Relaxed structures from a DFT study of CH2N adsorbed on Si-terminated Mo5Si3(110)

They can include metastable forms and reference structures, such as a clean host or a free molecule. Learned potentials proposed many of the starting structures, and made any amorphous part.

A slab (CH2Mo30NSi24), relaxed in rev-vdW-DF2 with the first 21 atoms held:
58
Lattice="10.0396 0 0 -0.743 10.012 0 0 0 22.5" pbc="T T F"
Si 9.141 0.834 6
Si 7.344 2.503 6
Si 5.547 4.172 6
Si 3.75 5.84 6
Si 1.953 7.509 6
Si 0.156 9.178 6
Mo 6.842 0.161 7.01
Mo 1.4 1.508 7.01
Mo 3.248 3.498 7.01
Mo 7.846 4.845 7.01
Mo -0.346 6.835 7.01
Mo 4.251 8.183 7.01
Si 4.121 0.834 7.129
Si 0.527 4.172 7.129
Si 6.973 7.509 7.129
Mo 8.93 2.409 8.058
Mo 5.758 2.597 8.058
Mo 5.335 5.746 8.058
Mo 2.164 5.935 8.058
Mo 1.741 9.083 8.058
Mo 8.61 9.272 8.058
Si 0.771 0.832 9.379
Si 7.458 0.81 9.4
Mo 3.249 1.643 9.439
Mo 1.413 3.342 9.427
Si 3.87 4.169 9.376
Si 7.227 4.166 9.372
Mo -0.347 4.986 9.425
Mo 7.869 6.676 9.404
Si 0.284 7.502 9.38
Si 3.625 7.514 9.37
Mo 5.018 0.005 9.467
Mo 6.106 8.312 9.493
Mo 8.918 2.412 10.706
Mo 5.757 2.581 10.723
Mo 5.365 5.761 10.714
Mo 2.162 5.933 10.714
Mo 1.749 9.102 10.718
Mo 8.578 9.245 10.724
Mo 1.436 1.523 11.725
Mo 3.239 3.476 11.725
Mo 7.856 4.867 11.725
Mo -0.351 6.835 11.742
Si 4.144 0.82 11.849
Si 0.528 4.176 11.828
Mo 4.191 8.113 11.774
Mo 6.888 0.242 11.918
Si 7.066 7.434 11.902
Si 9.219 0.881 12.733
Si 5.533 4.181 12.726
Si 3.732 5.793 12.747
Si 0.149 9.182 12.727
Si 7.356 2.577 12.794
Si 1.934 7.5 12.783
N 5.902 8.352 12.954
C 6.069 9.28 13.964
H 7.003 9.24 14.536
H 5.176 9.544 14.538

A slab (CH2Mo30NSi24), relaxed in rev-vdW-DF2 with the first 21 atoms held:
58
Lattice="10.0396 0 0 -0.743 10.012 0 0 0 22.5" pbc="T T F"
Si 9.141 0.834 6
Si 7.344 2.503 6
Si 5.547 4.172 6
Si 3.75 5.84 6
Si 1.953 7.509 6
Si 0.156 9.178 6
Mo 6.842 0.161 7.01
Mo 1.4 1.508 7.01
Mo 3.248 3.498 7.01
Mo 7.846 4.845 7.01
Mo -0.346 6.835 7.01
Mo 4.251 8.183 7.01
Si 4.121 0.834 7.129
Si 0.527 4.172 7.129
Si 6.973 7.509 7.129
Mo 8.93 2.409 8.058
Mo 5.758 2.597 8.058
Mo 5.335 5.746 8.058
Mo 2.164 5.935 8.058
Mo 1.741 9.083 8.058
Mo 8.61 9.272 8.058
Mo 5.008 0.011 9.405
Si 0.78 0.84 9.393
Si 7.47 0.837 9.384
Mo 3.232 1.66 9.447
Mo 1.417 3.346 9.447
Si 3.869 4.166 9.393
Si 7.218 4.169 9.384
Mo -0.359 4.995 9.405
Mo 7.853 6.691 9.429
Si 0.282 7.511 9.384
Si 3.623 7.506 9.384
Mo 6.092 8.327 9.429
Mo 8.964 2.412 10.744
Mo 5.725 2.594 10.744
Mo 5.333 5.743 10.727
Mo 2.163 5.9 10.744
Mo 1.742 9.117 10.744
Mo 8.612 9.274 10.727
Mo 6.85 0.151 11.736
Mo 7.839 4.855 11.735
Mo -0.356 6.842 11.735
Mo 4.262 8.175 11.735
Si 4.21 0.752 11.77
Si 0.439 4.253 11.77
Si 6.972 7.509 11.841
Mo 1.426 1.533 11.889
Mo 3.225 3.47 11.889
Si 7.345 2.503 12.748
Si 1.953 7.508 12.748
Si 9.124 0.83 12.775
Si 5.566 4.177 12.775
Si 3.753 5.858 12.775
Si 0.152 9.158 12.775
N 2.326 2.501 13.485
C 2.324 2.502 14.764
H 1.68 1.811 15.325
H 2.965 3.195 15.326

A slab (CH2Mo30NSi24), relaxed in rev-vdW-DF2 with the first 21 atoms held:
58
Lattice="10.0396 0 0 -0.743 10.012 0 0 0 22.5" pbc="T T F"
Si 9.141 0.834 6
Si 7.344 2.503 6
Si 5.547 4.172 6
Si 3.75 5.84 6
Si 1.953 7.509 6
Si 0.156 9.178 6
Mo 6.842 0.161 7.01
Mo 1.4 1.508 7.01
Mo 3.248 3.498 7.01
Mo 7.846 4.845 7.01
Mo -0.346 6.835 7.01
Mo 4.251 8.183 7.01
Si 4.121 0.834 7.129
Si 0.527 4.172 7.129
Si 6.973 7.509 7.129
Mo 8.93 2.409 8.058
Mo 5.758 2.597 8.058
Mo 5.335 5.746 8.058
Mo 2.164 5.935 8.058
Mo 1.741 9.083 8.058
Mo 8.61 9.272 8.058
Si 0.774 0.821 9.374
Si 7.452 0.817 9.389
Mo 3.235 1.67 9.393
Mo 1.409 3.355 9.422
Si 3.885 4.178 9.376
Si 7.207 4.17 9.374
Mo -0.352 4.99 9.422
Mo 7.872 6.687 9.393
Si 0.285 7.521 9.376
Si 3.635 7.518 9.374
Mo 5 0.011 9.493
Mo 6.086 8.324 9.494
Mo 8.932 2.411 10.697
Mo 2.177 5.948 10.701
Mo 5.77 2.552 10.778
Mo 5.347 5.769 10.759
Mo 1.763 9.096 10.758
Mo 8.562 9.281 10.779
Mo 1.375 1.529 11.707
Mo 3.244 3.538 11.716
Mo 7.869 4.821 11.707
Mo -0.305 6.834 11.716
Si 3.96 0.986 11.755
Si 0.536 4.181 11.834
Si 7.138 7.358 11.755
Mo 6.919 0.245 11.926
Mo 4.207 8.135 11.883
Si 9.22 0.897 12.818
Si 7.4 2.585 12.817
Si 5.549 4.173 12.771
Si 3.726 5.798 12.801
Si 1.913 7.482 12.801
Si 0.158 9.18 12.771
N 5.05 9.038 13.292
C 5.736 9.793 14.151
H 5.953 0.593 14.675
H 6.586 9.345 14.685

A slab (CH2Mo30NSi24), relaxed in rev-vdW-DF2 with the first 21 atoms held:
58
Lattice="10.0396 0 0 -0.743 10.012 0 0 0 22.5" pbc="T T F"
Si 9.141 0.834 6
Si 7.344 2.503 6
Si 5.547 4.172 6
Si 3.75 5.84 6
Si 1.953 7.509 6
Si 0.156 9.178 6
Mo 6.842 0.161 7.01
Mo 1.4 1.508 7.01
Mo 3.248 3.498 7.01
Mo 7.846 4.845 7.01
Mo -0.346 6.835 7.01
Mo 4.251 8.183 7.01
Si 4.121 0.834 7.129
Si 0.527 4.172 7.129
Si 6.973 7.509 7.129
Mo 8.93 2.409 8.058
Mo 5.758 2.597 8.058
Mo 5.335 5.746 8.058
Mo 2.164 5.935 8.058
Mo 1.741 9.083 8.058
Mo 8.61 9.272 8.058
Mo 4.988 0.03 9.421
Si 0.761 0.828 9.38
Si 7.454 0.844 9.368
Mo 3.23 1.662 9.42
Mo 1.408 3.354 9.412
Si 3.879 4.186 9.38
Si 7.238 4.172 9.375
Mo -0.367 5.001 9.439
Si 0.281 7.491 9.375
Si 3.615 7.522 9.368
Mo 6.073 8.344 9.418
Mo 7.832 6.711 9.581
Mo 8.931 2.4 10.733
Mo 5.757 2.631 10.714
Mo 5.399 5.807 10.74
Mo 2.173 5.933 10.734
Mo 1.707 9.082 10.714
Mo 8.553 9.203 10.74
Mo 6.796 0.243 11.718
Mo 1.402 1.509 11.717
Mo 3.246 3.497 11.717
Mo 4.165 8.223 11.717
Si 4.1 0.854 11.827
Si 0.587 4.116 11.78
Mo 7.879 4.771 11.834
Mo -0.269 6.806 11.834
Si 6.703 7.759 11.994
Si 9.126 0.804 12.746
Si 3.779 5.858 12.746
Si 7.327 2.485 12.807
Si 5.524 4.196 12.752
Si 1.97 7.528 12.807
Si 0.13 9.198 12.751
N 8.367 6.214 13.106
C 7.422 7.092 13.707
H 6.633 6.579 14.283
H 7.876 7.917 14.282
